Relaxed point defects in SrRbPd4 (F-43m)

Each is one defect in a periodic cell, named by the atoms that it adds and removes. Nearby atoms may have rearranged, and its site needn't be the most stable one. Unless it was free, the lattice is the bulk crystal's, which may come from another functional.

One interstitial H atom (HPd8Rb2Sr2), relaxed in r2SCAN with the lattice free:
13
Lattice="-3.9889 0 3.9889 0 0 7.9779 -7.9779 7.9697 7.9779" pbc="T T T"
Pd -4.935 2.957 5.031
Rb -1.942 1.926 6.027
Pd -4.969 1.011 6.99
Pd -6.928 2.957 7.024
Pd -6.928 4.91 9.02
Pd -2.905 1.011 9.054
Rb -9.92 5.941 10.016
Pd -4.935 4.91 11.013
Pd -6.894 6.856 10.978
Sr -7.926 3.933 12.011
Sr -11.915 7.918 12.011
Pd -8.958 6.856 13.043
H -11.915 7.918 15.999
